Relaxed point defects in NiGeO3 (R-3)

Each is one defect in a periodic cell, named by the atoms that it adds and removes. Nearby atoms may have rearranged, and its site needn't be the most stable one. Unless it was free, the lattice is the bulk crystal's, which may come from another functional.

One Ni vacancy (Ge28Ni27O84), relaxed in r2SCAN+U:
139
Lattice="7.3932 -1.4228 9.1592 -4.9288 -5.6913 9.1592 0 0 -27.4776" pbc="T T T"
Ge 0.001 -0.001 -25.307
O -0.719 -1.374 -24.218
O -1.632 -2.673 -21.676
O 1.018 -1.567 -21.661
Ge 0.006 -2.83 -20.818
Ge 2.454 -1.431 -20.425
O -0.824 -1.596 -19.557
O 4.098 -1.589 -19.552
O 1.5 -2.764 -19.524
Ni -2.464 -4.267 -18.623
Ni -0.001 -0.001 -18.631
Ni 0.006 -2.845 -18.033
O -1.79 -2.916 -17.093
O 3.143 -2.925 -17.081
O 0.829 -1.253 -17.086
O 5.754 -1.258 -17.095
Ge 2.461 -1.426 -16.212
Ge -2.454 -4.259 -15.865
Ge -0.001 -0.001 -15.846
O -3.382 -5.626 -15.058
O -0.824 -4.431 -14.984
O 1.799 -2.764 -14.968
O -0.969 -1.331 -14.972
O 3.977 -1.327 -14.973
Ni 0.001 -2.843 -14.033
Ni 5.04 -2.788 -14.019
Ni -0.011 -5.694 -13.44
Ni 2.473 -1.43 -13.435
O -1.801 -5.768 -12.517
O 0.824 -4.1 -12.504
O -1.492 -2.932 -12.503
O 3.42 -2.95 -12.506
O 0.673 -1.502 -12.498
O 5.526 -1.524 -12.502
Ge -2.482 -4.271 -11.659
Ge 2.463 -4.269 -11.641
Ge -0.001 -0.001 -11.63
Ge -0.005 -2.85 -11.259
Ge 4.926 -2.834 -11.265
O -3.138 -5.606 -10.399
O 1.793 -5.612 -10.392
O -0.97 -4.185 -10.396
O 3.967 -4.18 -10.393
O 1.634 -3.021 -10.386
O -0.668 -1.345 -10.382
O 4.248 -1.342 -10.365
Ni -0.003 -5.692 -9.464
Ni 2.46 -1.426 -9.448
Ni -2.47 -4.264 -8.874
Ni 2.461 -4.273 -8.865
Ni 0 -0.001 -8.852
O 0.651 -4.34 -7.955
O -1.511 -5.784 -7.935
O 3.426 -5.778 -7.938
O -1.647 -2.67 -7.921
O 3.289 -2.684 -7.922
O 0.962 -1.519 -7.91
O 5.893 -1.516 -7.927
Ge -0.014 -2.846 -7.051
Ge 4.927 -2.844 -7.053
Ge -0.017 -5.689 -6.708
Ge 2.46 -1.441 -6.668
O 1.635 -5.803 -5.901
O -3.293 -5.865 -5.813
O -0.681 -4.191 -5.825
O 4.255 -4.205 -5.814
O 1.508 -2.793 -5.805
O -0.835 -1.594 -5.805
O 4.1 -1.601 -5.808
Ni 2.458 -4.397 -4.86
Ni -2.469 -4.27 -4.874
Ni -0.001 -0.001 -4.872
Ni 0.006 -2.854 -4.28
Ni 4.917 -2.851 -4.275
O 0.965 -4.367 -3.358
O -1.645 -5.517 -3.344
O 3.309 -5.447 -3.344
O -1.792 -2.927 -3.344
O 3.127 -2.912 -3.347
O 0.825 -1.253 -3.345
O 5.755 -1.257 -3.339
Ge 0.009 -5.706 -2.5
Ge 2.464 -1.423 -2.482
Ge -2.46 -4.27 -2.1
Ge 2.474 -4.273 -2.106
Ge -0.001 -0.001 -2.103
O -3.432 -5.597 -1.223
O 1.494 -5.606 -1.239
O -0.821 -4.44 -1.237
O 4.106 -4.433 -1.207
O 1.789 -2.77 -1.234
O -0.968 -1.332 -1.233
O 3.959 -1.33 -1.227
Ni 0 -2.848 -0.305
Ni 4.928 -2.842 -0.289
Ni -0.003 -5.699 0.285
Ni 2.462 -1.419 0.295
O -1.796 -5.784 1.238
O 3.133 -5.77 1.232
O 0.833 -4.108 1.224
O -1.498 -2.959 1.204
O 3.424 -2.931 1.237
O 0.675 -1.503 1.222
O 5.598 -1.499 1.248
Ge -2.459 -4.281 2.108
Ge 2.467 -4.27 2.107
Ge 0.003 -2.862 2.452
Ge 4.915 -2.834 2.491
O 1.796 -5.612 3.346
O -0.961 -4.186 3.335
O 1.624 -3.008 3.345
O -3.133 -5.619 3.354
O 3.957 -4.174 3.351
O 4.223 -1.333 3.352
Ni 0.001 -5.695 4.285
Ni 2.357 -1.357 4.3
Ni -2.462 -4.26 4.879
Ni 2.465 -4.258 4.884
O -1.5 -5.779 5.815
O 3.427 -5.78 5.82
O 0.67 -4.358 5.816
O 3.307 -2.678 5.813
O 5.895 -1.512 5.814
Ge 4.928 -2.846 6.678
Ge -0.002 -5.687 7.059
O -3.293 -5.863 7.926
O 1.633 -5.865 7.936
O -0.676 -4.183 7.923
O 4.262 -4.189 7.932
Ni 2.467 -4.271 8.87
Ni 4.933 -2.847 9.454
O -1.619 -5.509 10.362
O 3.297 -5.523 10.408
O 0.976 -4.355 10.398
Ge 0.006 -5.682 11.267
Ge 2.481 -4.264 11.65
O 1.502 -5.596 12.513
O 4.127 -4.414 12.513
O 3.135 -5.774 14.974
